Relaxed point defects in AgCuMgSnTe4 (I-4)

Each is one defect in a periodic cell, named by the atoms that it adds and removes. Nearby atoms may have rearranged, and its site needn't be the most stable one. Unless it was free, the lattice is the bulk crystal's, which may come from another functional.

Ag in place of one Sn atom (Ag7Cu6Mg6Sn5Te24, charge -2, atomic moments summing to 0.7 μB), relaxed in r2SCAN+rVV10:
48
Lattice="3.1665 -9.4996 -6.2254 3.1665 9.4996 -6.2254 9.4996 -3.1665 6.2254" pbc="T T T"
Ag 6.338 -0.001 -12.423
Mg 6.453 -3.252 -9.395
Sn 9.514 -0.022 -9.319
Mg 6.31 3.174 -9.235
Te 4.864 -4.849 -7.668
Te 7.863 -1.535 -7.657
Te 4.804 1.472 -7.592
Cu 6.308 -6.414 -6.217
Ag 3.179 -3.174 -6.241
Ag 9.6 -3.194 -6.247
Cu 6.395 -0.013 -6.221
Ag 9.481 3.099 -6.224
Cu 6.236 6.368 -6.228
Te 7.81 -4.828 -4.85
Te 4.848 -1.503 -4.794
Te 7.778 1.534 -4.79
Te 4.893 4.785 -4.8
Te 4.799 -7.827 -4.695
Te 14.206 -4.859 -4.733
Te 11.169 -1.477 -4.749
Mg 9.512 -6.333 -3.211
Mg 9.406 0.074 -3.183
Sn 6.338 -3.183 -3.124
Sn 12.692 -3.161 -3.114
Mg 3.224 0.082 -3.108
Ag 6.319 3.148 -3.084
Mg 9.452 6.261 -3.048
Te 8.047 -7.987 -1.476
Te 10.983 -4.67 -1.475
Te 1.667 -1.609 -1.497
Te 7.981 -1.648 -1.452
Te 4.652 1.681 -1.465
Te 10.953 1.698 -1.465
Te 8.002 4.617 -1.473
Te 11.003 -11.007 -1.445
Te 4.671 -4.613 -1.388
Cu 9.507 -9.503 0.002
Cu 9.479 -3.159 -0.024
Ag 6.247 0.005 -0.009
Ag 12.657 0.092 0.008
Cu 9.507 3.227 0.012
Te 7.995 -4.671 1.42
Te 10.986 -1.649 1.411
Te 8.031 1.633 1.385
Te 11.007 -8.004 1.468
Te 4.646 -1.699 1.463
Sn 9.486 -6.316 3.118
Sn 9.507 0 3.115

Cu in place of one Te atom (Ag6Cu7Mg6Sn6Te23, charge +1), relaxed in r2SCAN+rVV10:
48
Lattice="3.1665 -9.4996 -6.2254 3.1665 9.4996 -6.2254 9.4996 -3.1665 6.2254" pbc="T T T"
Mg 6.468 -3.213 -9.33
Mg 6.308 3.16 -9.311
Te 4.781 -4.729 -7.667
Te 7.928 -1.463 -7.617
Te 4.8 1.527 -7.607
Ag 9.602 -3.219 -6.275
Cu 6.216 -0.157 -6.314
Cu 6.219 -6.218 -6.197
Ag 3.15 3.26 -6.185
Ag 3.192 9.464 -6.188
Cu 6.309 6.278 -6.103
Te 4.812 -7.796 -4.77
Te 14.205 -4.897 -4.763
Te 7.853 -4.821 -4.847
Te 11.242 -1.53 -4.823
Te 4.974 4.647 -4.688
Te 4.854 -1.424 -4.633
Cu 6.701 0.127 -3.549
Sn 6.553 2.699 -3.284
Mg 9.539 -6.332 -3.171
Mg 9.595 -0.007 -3.192
Sn 6.346 -9.434 -3.117
Sn 6.326 -3.302 -3.1
Sn 12.729 -3.201 -3.106
Mg 3.047 0.078 -2.987
Mg 9.405 6.322 -3.014
Te 7.86 -1.493 -1.565
Te 8.124 -8.056 -1.451
Te 10.878 -4.514 -1.478
Te 10.996 1.693 -1.508
Te 7.919 4.497 -1.531
Te 11.042 -11.025 -1.417
Te 4.624 -4.687 -1.354
Te 1.681 -1.732 -1.367
Te 4.556 1.799 -1.449
Ag 6.734 -6.06 -0.375
Ag 12.557 -6.195 -0.123
Cu 9.413 -2.981 -0.011
Ag 6.162 0.115 0.008
Cu 9.51 3.175 -0.037
Cu 9.625 -9.51 0.06
Te 8.014 1.653 1.384
Te 11.052 -7.909 1.451
Te 7.992 -4.542 1.482
Te 4.637 -1.657 1.484
Te 10.979 -1.598 1.451
Sn 9.515 -6.272 3.101
Sn 9.468 0.038 3.131

Cu in place of one Te atom (Ag6Cu7Mg6Sn6Te23, charge -1), relaxed in r2SCAN+rVV10:
48
Lattice="3.1665 -9.4996 -6.2254 3.1665 9.4996 -6.2254 9.4996 -3.1665 6.2254" pbc="T T T"
Mg 6.287 -3.133 -9.238
Te 4.669 1.667 -7.799
Te 7.94 -1.444 -7.688
Te 4.749 -4.749 -7.549
Te 7.536 4.044 -6.974
Cu 6.034 -0.153 -6.811
Ag 9.518 -3.223 -6.208
Ag 3.232 -2.82 -6.178
Cu 6.324 -6.205 -6.15
Cu 6.345 6.118 -6.057
Te 11.129 -1.391 -4.882
Te 4.868 -7.817 -4.811
Te 14.145 -4.816 -4.789
Te 7.765 -4.7 -4.697
Te 5.044 -1.114 -4.715
Te 4.776 4.768 -4.54
Sn 6.614 2.79 -3.435
Sn 6.416 -9.496 -3.213
Mg 9.51 -6.242 -3.247
Sn 12.588 -3.1 -3.189
Mg 9.433 0.044 -3.167
Mg 3.247 -6.317 -3.094
Mg 3.132 0.096 -3.092
Mg 9.461 6.294 -3.092
Sn 5.902 -3.378 -2.857
Cu 6.447 0.152 -2.839
Te 8.293 -8.157 -1.6
Te 7.957 -1.632 -1.575
Te 7.885 4.61 -1.569
Te 10.918 -4.546 -1.484
Te 10.953 1.725 -1.542
Te 4.609 1.817 -1.501
Te 11.112 -11.107 -1.438
Te 1.861 -1.816 -1.429
Ag 6.907 -6.194 -0.494
Ag 6.275 0.083 -0.126
Cu 9.471 3.251 -0.099
Ag 0.163 -0.144 -0.019
Ag 12.622 0.165 0.048
Cu 9.741 -9.553 0.066
Cu 9.509 -3.041 0.057
Te 11.157 -7.877 1.417
Te 8.048 -4.626 1.441
Te 4.71 -1.711 1.352
Te 8.01 1.702 1.359
Te 10.981 -1.55 1.477
Sn 9.573 -6.304 3.102
Sn 9.458 0.091 3.141

Cu in place of one Te atom (Ag6Cu7Mg6Sn6Te23, charge -3), loosely relaxed in r2SCAN+rVV10:
48
Lattice="3.1665 -9.4996 -6.2254 3.1665 9.4996 -6.2254 9.4996 -3.1665 6.2254" pbc="T T T"
Mg 6.126 -3.025 -9.352
Mg 6.44 3.176 -9.177
Te 7.951 -1.662 -7.713
Te 4.744 -4.809 -7.626
Te 5.403 1.861 -7.015
Cu 6.479 -0.304 -6.272
Cu 6.205 -6.338 -6.177
Cu 12.696 -0.074 -6.226
Ag 3.138 3.306 -6.172
Cu 6.353 6.229 -6.162
Ag 3.178 9.318 -6.168
Ag 9.581 -3.332 -6.121
Ag 9.653 2.662 -5.803
Cu 7.361 1.808 -5.308
Te 13.952 -4.802 -4.782
Te 11.067 -1.455 -4.819
Te 4.782 -7.902 -4.709
Te 7.723 -4.832 -4.746
Te 4.911 -1.511 -4.687
Te 4.682 5.02 -4.635
Mg 9.284 0.551 -3.922
Sn 6.282 2.977 -3.341
Mg 9.561 -6.275 -3.211
Sn 6.399 -9.523 -3.084
Mg 3.183 0.056 -3.111
Mg 9.477 6.239 -3.078
Sn 6.359 -3.182 -2.894
Sn 12.801 -2.837 -2.909
Te 8.163 -1.432 -1.699
Te 10.929 1.575 -1.642
Te 8.144 -8 -1.514
Te 10.955 -4.635 -1.493
Te 1.769 -1.723 -1.462
Te 7.917 4.562 -1.542
Te 11.05 -11.083 -1.428
Te 4.567 1.699 -1.382
Te 4.828 -4.855 -1.147
Cu 9.431 -3.072 -0.123
Ag 6.341 -0.057 -0.138
Cu 9.505 3.095 -0.148
Ag 12.595 -6.243 0.062
Te 8.015 -4.687 1.404
Te 4.71 -1.69 1.428
Te 10.985 -1.661 1.398
Te 8.008 1.626 1.365
Te 11.044 -8.073 1.517
Sn 9.521 -6.337 3.126
Sn 9.477 -0.011 3.101

Cu in place of one Te atom (Ag6Cu7Mg6Sn6Te23, charge -2, atomic moments summing to 0.6 μB), relaxed in r2SCAN+rVV10:
48
Lattice="3.1665 -9.4996 -6.2254 3.1665 9.4996 -6.2254 9.4996 -3.1665 6.2254" pbc="T T T"
Mg 6.17 -3.084 -9.367
Te 7.936 -1.648 -7.722
Te 4.757 -4.817 -7.636
Te 5.388 1.825 -7.108
Cu 6.379 -0.342 -6.317
Cu 6.245 -6.34 -6.216
Cu 12.679 -0.07 -6.228
Ag 3.155 3.262 -6.155
Cu 6.373 6.235 -6.169
Ag 3.161 9.325 -6.157
Ag 9.554 -3.294 -6.136
Ag 9.563 2.763 -5.812
Cu 7.286 1.758 -5.324
Te 4.818 -7.899 -4.759
Te 7.747 -4.844 -4.765
Te 13.975 -4.82 -4.759
Te 11.032 -1.428 -4.827
Te 4.872 -1.533 -4.693
Te 4.779 4.943 -4.64
Mg 9.292 0.556 -3.826
Sn 6.412 3.003 -3.286
Mg 9.526 -6.296 -3.159
Sn 6.389 -9.522 -3.102
Mg 3.17 0.05 -3.107
Mg 9.489 6.272 -3.064
Mg 3.321 -6.304 -2.996
Sn 6.399 -3.161 -2.952
Sn 12.768 -2.848 -2.92
Te 8.168 -1.428 -1.693
Te 10.944 1.584 -1.604
Te 10.948 -4.641 -1.485
Te 7.952 4.589 -1.487
Te 11.048 -11.063 -1.405
Te 8.062 -8.001 -1.447
Te 1.762 -1.717 -1.437
Te 4.632 1.716 -1.444
Te 4.856 -4.786 -1.21
Cu 9.426 -3.076 -0.122
Ag 6.342 -0.055 -0.141
Cu 9.505 3.084 -0.102
Ag 12.576 -6.276 0.044
Te 8.01 -4.685 1.434
Te 4.718 -1.682 1.431
Te 10.967 -1.67 1.405
Te 7.979 1.625 1.393
Te 11.027 -8.078 1.518
Sn 9.536 -6.337 3.14
Sn 9.47 -0.008 3.106

Cu in place of one Sn atom (Ag6Cu7Mg6Sn5Te24, charge -3), relaxed in r2SCAN+rVV10:
48
Lattice="3.1665 -9.4996 -6.2254 3.1665 9.4996 -6.2254 9.4996 -3.1665 6.2254" pbc="T T T"
Ag 6.336 -0.007 -12.416
Mg 6.439 -3.238 -9.44
Sn 9.506 -0.029 -9.326
Mg 6.336 3.161 -9.255
Te 4.853 -4.834 -7.68
Te 7.818 -1.502 -7.666
Te 4.83 1.506 -7.569
Cu 6.365 -6.405 -6.29
Ag 9.589 -3.22 -6.343
Ag 3.186 -3.166 -6.228
Cu 6.405 0.034 -6.162
Cu 12.655 -0.005 -6.226
Cu 6.233 6.319 -6.167
Ag 9.446 3.076 -6.137
Ag 3.212 3.287 -6.139
Te 7.817 -4.822 -4.858
Te 14.154 -4.874 -4.776
Te 4.848 -1.49 -4.771
Te 11.147 -1.514 -4.779
Te 4.838 -7.813 -4.741
Te 7.708 1.597 -4.646
Te 4.977 4.721 -4.644
Mg 9.506 -6.328 -3.203
Mg 9.416 0.072 -3.209
Sn 6.338 -3.194 -3.107
Sn 12.718 -3.138 -3.113
Mg 3.243 0.105 -3.064
Cu 6.335 3.145 -3.108
Sn 12.663 3.176 -3.087
Mg 9.407 6.225 -3.041
Te 4.761 1.786 -1.576
Te 7.888 4.519 -1.587
Te 10.98 -11.024 -1.451
Te 8.018 -7.973 -1.468
Te 10.995 -4.664 -1.48
Te 1.693 -1.631 -1.465
Te 10.983 1.659 -1.455
Te 4.666 -4.639 -1.368
Te 7.994 -1.647 -1.446
Ag 6.227 0.05 -0.066
Cu 9.452 3.215 -0.074
Cu 9.487 -3.162 -0.015
Te 8.003 -4.675 1.438
Te 4.664 -1.683 1.445
Te 10.996 -1.656 1.428
Te 8.012 1.644 1.373
Te 11.008 -8.015 1.463
Sn 9.492 0.005 3.109

Cu in place of one Sn atom (Ag6Cu7Mg6Sn5Te24, charge -2, atomic moments summing to 0.8 μB), relaxed in r2SCAN+rVV10:
48
Lattice="3.1665 -9.4996 -6.2254 3.1665 9.4996 -6.2254 9.4996 -3.1665 6.2254" pbc="T T T"
Ag 6.34 -0.009 -12.416
Mg 6.45 -3.243 -9.418
Sn 9.511 -0.013 -9.32
Mg 6.336 3.166 -9.258
Te 4.86 -4.849 -7.685
Te 7.835 -1.498 -7.651
Te 4.814 1.494 -7.592
Cu 6.363 -6.411 -6.279
Ag 9.596 -3.223 -6.332
Ag 3.187 -3.175 -6.236
Cu 6.395 0.037 -6.17
Cu 12.658 -0.01 -6.221
Ag 9.446 3.078 -6.15
Cu 6.247 6.312 -6.168
Ag 3.203 3.275 -6.149
Te 7.821 -4.823 -4.858
Te 14.165 -4.873 -4.772
Te 4.845 -1.498 -4.779
Te 11.141 -1.507 -4.776
Te 4.838 -7.818 -4.741
Te 7.684 1.62 -4.666
Te 4.99 4.703 -4.672
Mg 9.5 -6.33 -3.193
Mg 9.404 0.086 -3.192
Sn 6.341 -3.188 -3.12
Sn 12.697 -3.153 -3.115
Mg 3.235 0.086 -3.067
Cu 6.329 3.155 -3.094
Mg 9.427 6.247 -3.05
Te 4.758 1.787 -1.587
Te 7.907 4.526 -1.594
Te 10.991 -4.667 -1.47
Te 1.692 -1.643 -1.451
Te 10.983 1.677 -1.45
Te 10.992 -11.018 -1.443
Te 8.018 -7.975 -1.449
Te 4.68 -4.629 -1.382
Te 7.982 -1.644 -1.448
Ag 6.22 0.045 -0.065
Cu 9.455 3.217 -0.057
Cu 9.481 -3.158 -0.017
Te 8.004 -4.676 1.435
Te 4.656 -1.673 1.449
Te 10.992 -1.658 1.429
Te 8.005 1.641 1.379
Te 11.007 -8.013 1.462
Sn 9.505 -6.319 3.13
Sn 9.488 0 3.105

Mg in place of one Te atom (Ag6Cu6Mg7Sn6Te23, charge +2), relaxed in r2SCAN+rVV10:
48
Lattice="3.1665 -9.4996 -6.2254 3.1665 9.4996 -6.2254 9.4996 -3.1665 6.2254" pbc="T T T"
Mg 6.466 -3.226 -9.365
Mg 6.274 3.138 -9.335
Te 4.798 -4.744 -7.69
Te 7.904 -1.519 -7.659
Te 4.675 1.506 -7.686
Cu 5.984 -0.349 -6.613
Cu 6.201 -6.259 -6.199
Ag 9.576 -3.095 -6.088
Cu 12.716 -0.022 -6.111
Te 14.301 -4.985 -4.916
Te 7.858 -4.865 -4.872
Te 4.785 -7.814 -4.778
Te 4.91 4.767 -4.837
Te 11.221 -1.477 -4.621
Te 4.87 -1.447 -4.642
Sn 6.673 3.067 -3.428
Sn 12.826 -3.332 -3.304
Sn 6.315 -9.443 -3.121
Mg 9.464 -6.362 -3.117
Sn 6.314 -3.404 -3.105
Mg 3.004 0.102 -3.073
Mg 6.511 0.25 -3.027
Mg 10.648 -1.092 -1.89
Te 10.8 1.735 -1.664
Te 4.605 1.873 -1.599
Te 10.968 -4.534 -1.539
Te 1.645 -1.671 -1.462
Te 7.831 -1.638 -1.452
Te 7.911 4.741 -1.509
Te 10.98 -10.969 -1.428
Te 8.049 -8.071 -1.404
Te 4.557 -4.697 -1.367
Ag 6.687 -6.023 -0.373
Ag 12.603 -6.214 -0.095
Ag 12.572 0.239 -0.141
Cu 9.422 3.246 -0.107
Cu 3.131 -3.106 0.024
Cu 9.566 -3.011 -0.001
Ag 6.139 0.195 -0.012
Te 11.05 -7.928 1.418
Te 8.064 -4.548 1.446
Te 4.628 -1.603 1.428
Te 10.991 -1.468 1.422
Te 7.974 1.74 1.36
Sn 9.504 -6.329 3.071
Mg 6.294 -3.106 3.109
Sn 9.392 0.114 3.129
Ag 9.505 -3.134 6.173

Mg in place of one Te atom (Ag6Cu6Mg7Sn6Te23, charge -2), loosely relaxed in r2SCAN+rVV10:
48
Lattice="3.1665 -9.4996 -6.2254 3.1665 9.4996 -6.2254 9.4996 -3.1665 6.2254" pbc="T T T"
Mg 6.171 -3.049 -9.23
Te 4.716 -4.809 -7.587
Te 7.964 -1.549 -7.627
Te 5.121 1.853 -7.341
Cu 6.008 -0.388 -6.662
Ag 3.22 9.3 -6.212
Cu 6.193 -6.312 -6.145
Ag 9.563 -3.317 -6.093
Cu 6.393 6.151 -6.106
Ag 3.128 3.339 -6.031
Ag 9.739 2.624 -5.68
Mg 7.346 1.659 -5.53
Te 14.054 -4.865 -4.776
Te 11.19 -1.509 -4.842
Te 4.779 -7.906 -4.726
Te 7.701 -4.79 -4.742
Te 4.844 -1.439 -4.707
Te 4.719 5.003 -4.54
Mg 9.624 0.526 -3.75
Mg 9.51 -6.291 -3.258
Sn 6.235 2.977 -3.236
Sn 6.424 -9.495 -3.115
Mg 3.166 0.089 -3.078
Mg 9.479 6.238 -3.075
Mg 3.311 -6.227 -3.043
Sn 12.744 -3.031 -2.965
Sn 6.33 -3.14 -2.851
Te 8.218 -1.346 -1.755
Te 8.156 -8.009 -1.505
Te 10.869 -4.655 -1.507
Te 11.022 1.665 -1.543
Te 7.906 4.559 -1.522
Te 11.083 -11.094 -1.431
Te 1.857 -1.755 -1.415
Te 4.562 1.713 -1.33
Te 4.801 -5.015 -1.05
Cu 9.422 -3.002 -0.168
Ag 6.362 -0.077 -0.161
Cu 9.479 3.112 -0.096
Cu 9.592 -9.557 -0.021
Ag 12.574 -6.183 0.027
Te 8.038 -4.644 1.402
Te 4.724 -1.698 1.423
Te 10.975 -1.668 1.419
Te 7.991 1.617 1.369
Te 11.037 -8.004 1.49
Sn 9.569 -6.262 3.138
Sn 9.479 0.002 3.101

Mg in place of one Te atom (Ag6Cu6Mg7Sn6Te23, charge -4), loosely relaxed in r2SCAN+rVV10:
48
Lattice="3.1665 -9.4996 -6.2254 3.1665 9.4996 -6.2254 9.4996 -3.1665 6.2254" pbc="T T T"
Mg 6.153 -3.032 -9.287
Mg 6.424 3.224 -9.122
Te 7.895 -1.537 -7.653
Te 4.726 -4.767 -7.6
Te 5.151 1.841 -7.107
Cu 5.972 -0.44 -6.551
Ag 9.457 -3.401 -6.237
Ag 3.259 9.255 -6.198
Cu 6.14 -6.302 -6.109
Cu 6.469 6.166 -6.119
Ag 3.08 3.402 -5.975
Ag 9.773 2.717 -5.697
Mg 7.418 1.646 -5.528
Te 11.104 -1.591 -5.007
Te 14.03 -4.923 -4.865
Te 4.694 -7.859 -4.687
Te 7.687 -4.813 -4.701
Te 4.76 -1.537 -4.672
Te 4.761 5.04 -4.55
Mg 9.678 0.495 -3.898
Sn 6.23 2.956 -3.265
Sn 6.419 -9.513 -3.171
Mg 9.494 -6.235 -3.158
Sn 12.815 -2.919 -3.088
Sn 12.663 3.205 -3.066
Mg 9.524 6.228 -3.082
Mg 3.172 0.066 -3.045
Sn 6.426 -3.064 -2.77
Te 8.346 -1.134 -1.765
Te 10.882 1.463 -1.574
Te 7.925 4.524 -1.569
Te 8.145 -8.023 -1.499
Te 10.937 -4.567 -1.529
Te 11.112 -11.12 -1.425
Te 1.904 -1.763 -1.406
Te 4.537 1.738 -1.322
Te 4.869 -4.994 -1.06
Cu 9.458 -2.908 -0.217
Ag 6.396 -0.004 -0.163
Cu 9.45 3.022 -0.139
Cu 9.59 -9.592 -0.043
Ag 12.456 -6.265 0.043
Te 8.044 -4.516 1.335
Te 4.837 -1.719 1.41
Te 10.996 -1.663 1.462
Te 7.95 1.668 1.454
Te 11.042 -8.131 1.561
Sn 9.479 0.012 3.118

Mg in place of one Te atom (Ag6Cu6Mg7Sn6Te23, charge -1, atomic moments summing to 0.6 μB), loosely relaxed in r2SCAN+rVV10:
48
Lattice="3.1665 -9.4996 -6.2254 3.1665 9.4996 -6.2254 9.4996 -3.1665 6.2254" pbc="T T T"
Mg 6.254 -3.115 -9.288
Te 7.997 -1.568 -7.658
Te 4.745 -4.779 -7.599
Te 4.955 1.694 -7.474
Cu 6.003 -0.464 -6.692
Ag 3.275 9.356 -6.219
Cu 6.181 -6.276 -6.114
Ag 9.616 -3.279 -6.099
Ag 3.106 3.303 -6.065
Cu 6.421 6.138 -6.126
Ag 9.618 2.579 -5.686
Mg 7.229 1.615 -5.588
Te 14.12 -4.859 -4.801
Te 7.74 -4.769 -4.754
Te 11.208 -1.441 -4.834
Te 4.773 -7.866 -4.683
Te 4.862 -1.392 -4.674
Te 4.777 4.905 -4.606
Mg 9.53 0.502 -3.687
Mg 9.522 -6.282 -3.224
Sn 6.244 2.898 -3.185
Sn 6.438 -9.467 -3.113
Sn 12.691 -3.099 -3.085
Mg 9.488 6.236 -3.072
Mg 3.287 -6.208 -2.992
Mg 3.135 0.109 -3.033
Sn 6.356 -3.13 -2.93
Te 8.154 -1.355 -1.714
Te 11.017 1.673 -1.55
Te 8.157 -7.989 -1.481
Te 10.908 -4.599 -1.473
Te 7.902 4.546 -1.519
Te 11.086 -11.087 -1.425
Te 1.849 -1.775 -1.401
Te 4.533 1.717 -1.269
Te 4.91 -4.915 -1.105
Cu 9.388 -3.003 -0.129
Ag 6.345 -0.052 -0.087
Cu 9.495 3.134 -0.085
Cu 9.633 -9.523 -0.015
Ag 12.629 -6.146 0.03
Te 8.014 -4.69 1.387
Te 4.707 -1.701 1.45
Te 10.95 -1.664 1.441
Te 8.012 1.639 1.393
Te 11.08 -7.967 1.49
Sn 9.571 -6.263 3.131
Sn 9.481 0.018 3.127

Mg in place of one Te atom (Ag6Cu6Mg7Sn6Te23, charge -5, atomic moments summing to 0.7 μB), loosely relaxed in r2SCAN+rVV10:
48
Lattice="3.1665 -9.4996 -6.2254 3.1665 9.4996 -6.2254 9.4996 -3.1665 6.2254" pbc="T T T"
Mg 6.114 -2.995 -9.301
Mg 6.355 3.139 -9.057
Te 7.831 -1.532 -7.684
Te 4.726 -4.757 -7.619
Te 5.019 1.72 -7.098
Cu 5.982 -0.477 -6.438
Ag 9.397 -3.399 -6.295
Ag 3.27 9.284 -6.176
Cu 6.151 -6.269 -6.103
Cu 6.475 6.118 -6.124
Ag 3.068 3.444 -5.987
Mg 7.422 1.712 -5.652
Ag 9.847 2.655 -5.627
Te 11.058 -1.573 -5.077
Te 14.007 -4.907 -4.905
Te 4.641 -7.787 -4.701
Te 7.675 -4.773 -4.66
Te 4.759 -1.555 -4.568
Te 4.732 5.065 -4.542
Mg 9.605 0.466 -3.897
Sn 6.215 2.948 -3.317
Sn 6.457 -9.507 -3.224
Sn 12.783 -2.879 -3.162
Mg 9.498 -6.194 -3.15
Mg 9.529 6.211 -3.104
Mg 3.165 0.073 -3.004
Sn 6.412 -3.076 -2.619
Te 8.422 -1.11 -1.759
Te 10.926 1.509 -1.629
Te 7.905 4.521 -1.601
Te 8.213 -7.98 -1.487
Te 10.995 -4.554 -1.528
Te 11.099 -11.125 -1.436
Te 1.894 -1.78 -1.379
Te 4.549 1.762 -1.312
Te 4.802 -5.179 -0.966
Cu 9.513 -2.911 -0.209
Ag 6.428 0.003 -0.204
Cu 9.451 3.025 -0.186
Cu 9.616 -9.582 -0.03
Ag 12.503 -6.252 0.074
Te 8.09 -4.535 1.343
Te 4.936 -1.794 1.316
Te 7.95 1.697 1.439
Te 11.006 -1.633 1.495
Te 11.075 -8.138 1.583
Sn 9.542 -6.289 3.133
Sn 9.451 0.031 3.121

Mg in place of one Ag atom (Ag5Cu6Mg7Sn6Te24, charge +1), relaxed in r2SCAN+rVV10:
48
Lattice="3.1665 -9.4996 -6.2254 3.1665 9.4996 -6.2254 9.4996 -3.1665 6.2254" pbc="T T T"
Mg 6.364 -3.189 -9.317
Sn 9.523 -0.047 -9.304
Mg 6.308 3.197 -9.323
Te 4.84 1.505 -7.65
Te 4.827 -4.829 -7.647
Te 7.831 -1.496 -7.641
Cu 6.328 -6.338 -6.251
Ag 3.165 -3.154 -6.218
Ag 9.49 -3.185 -6.209
Mg 15.827 -3.166 -6.227
Cu 6.325 0 -6.222
Cu 12.653 0.006 -6.21
Ag 3.169 3.161 -6.21
Ag 9.488 3.164 -6.227
Cu 6.317 6.334 -6.211
Te 4.845 -7.837 -4.758
Te 7.807 -4.849 -4.788
Te 14.153 -4.838 -4.764
Te 4.85 -1.516 -4.787
Te 11.164 -1.506 -4.795
Te 7.819 1.5 -4.792
Te 4.842 4.819 -4.777
Mg 9.501 -6.337 -3.132
Sn 6.336 -3.176 -3.109
Sn 12.653 -3.122 -3.088
Mg 3.199 0.02 -3.146
Mg 9.48 -0.008 -3.123
Sn 12.612 3.14 -3.133
Sn 6.345 3.159 -3.109
Mg 9.472 6.303 -3.146
Te 10.992 -10.984 -1.467
Te 11.011 -4.664 -1.455
Te 1.662 -1.676 -1.469
Te 7.998 -8.001 -1.44
Te 4.658 -4.648 -1.433
Te 7.995 -1.68 -1.442
Te 4.674 1.67 -1.441
Te 10.993 1.651 -1.432
Te 7.994 4.665 -1.433
Cu 9.498 -3.179 -0.028
Ag 6.348 0 -0.006
Cu 9.499 3.161 -0.022
Te 10.985 -7.985 1.434
Te 8.003 -4.669 1.417
Te 4.658 -1.66 1.419
Te 10.987 -1.686 1.42
Te 8.021 1.656 1.435
Sn 9.55 0.015 3.086

Mg in place of one Cu atom (Ag6Cu5Mg7Sn6Te24, charge +1), relaxed in r2SCAN+rVV10:
48
Lattice="3.1665 -9.4996 -6.2254 3.1665 9.4996 -6.2254 9.4996 -3.1665 6.2254" pbc="T T T"
Mg 6.296 -3.222 -9.43
Te 7.924 -1.609 -7.802
Te 4.73 1.598 -7.796
Te 4.84 -4.836 -7.681
Cu 6.317 -6.331 -6.238
Ag 9.514 -3.202 -6.159
Mg 6.328 -0.008 -6.232
Cu 12.66 -0.013 -6.239
Ag 3.133 3.177 -6.16
Te 4.836 -7.845 -4.813
Te 7.811 -4.851 -4.786
Te 14.145 -4.829 -4.823
Te 11.164 -1.492 -4.793
Te 4.872 4.802 -4.815
Te 4.737 -1.611 -4.662
Te 7.939 1.591 -4.672
Sn 6.383 -9.465 -3.167
Mg 3.192 -6.277 -3.192
Sn 12.617 -3.212 -3.166
Mg 9.506 -6.34 -3.117
Sn 6.385 -3.21 -3.051
Mg 9.554 -0.028 -3.053
Sn 6.314 3.205 -3.053
Sn 12.669 3.162 -3.109
Mg 3.116 0.023 -3.048
Te 10.996 -10.99 -1.445
Te 8.004 -8.01 -1.436
Te 4.657 -4.666 -1.434
Te 10.979 -4.643 -1.435
Te 1.642 -1.684 -1.411
Te 8.001 -1.657 -1.406
Te 4.674 1.675 -1.413
Te 11.018 1.683 -1.416
Te 8.008 4.679 -1.423
Ag 12.634 -6.359 -0.071
Ag 12.653 -12.657 -0.011
Ag 6.386 -6.29 -0.044
Cu 3.167 -3.162 -0.009
Cu 9.49 -3.157 0.012
Ag 6.339 0.011 0.024
Cu 9.486 3.159 -0.013
Te 10.964 -7.984 1.407
Te 4.666 -1.673 1.42
Te 8.013 1.669 1.444
Te 8.019 -4.662 1.456
Te 10.982 -1.674 1.46
Mg 6.335 -3.161 3.106
Sn 9.491 0.003 3.116

Sn in place of one Te atom (Ag6Cu6Mg6Sn7Te23, charge -2), relaxed in r2SCAN+rVV10:
48
Lattice="3.1665 -9.4996 -6.2254 3.1665 9.4996 -6.2254 9.4996 -3.1665 6.2254" pbc="T T T"
Mg 6.11 -3.055 -9.232
Mg 6.381 3.113 -9.099
Te 7.875 -1.53 -7.701
Te 4.685 1.431 -7.678
Te 4.717 -4.807 -7.568
Te 7.817 4.121 -6.924
Cu 6.202 -0.154 -6.438
Ag 9.474 -3.227 -6.181
Cu 6.288 -6.266 -6.149
Cu 6.372 6.094 -6.048
Ag 9.977 2.571 -5.586
Sn 7.461 1.669 -5.264
Te 11.145 -1.424 -4.936
Te 14.089 -4.777 -4.838
Te 4.837 -1.469 -4.783
Te 4.845 -7.822 -4.697
Te 7.706 -4.704 -4.702
Te 4.585 4.962 -4.611
Mg 9.576 0.433 -3.534
Mg 9.448 -6.254 -3.25
Sn 12.535 -3.097 -3.216
Mg 3.229 0.069 -3.155
Sn 6.237 3.176 -3.205
Sn 6.412 -9.543 -3.137
Sn 6.129 -3.16 -2.77
Te 8.166 -1.353 -1.774
Te 11.141 -11.115 -1.464
Te 8.176 -8.063 -1.513
Te 10.914 -4.623 -1.521
Te 11.034 1.745 -1.52
Te 7.942 4.684 -1.508
Te 1.937 -1.773 -1.417
Te 4.601 1.753 -1.406
Cu 9.454 -2.96 -0.201
Ag 6.384 -0.005 -0.161
Cu 9.465 3.182 -0.086
Cu 9.69 -9.563 -0.047
Ag 0.199 -0.134 0.009
Ag 12.651 0.069 0.007
Ag 12.559 -6.22 0.054
Te 8.145 -4.626 1.377
Te 4.738 -1.701 1.357
Te 10.98 -1.645 1.419
Te 7.992 1.677 1.395
Te 11.089 -8.054 1.545
Sn 9.632 -6.26 3.134
Mg 6.365 -3.224 3.075
Sn 9.504 0.033 3.088
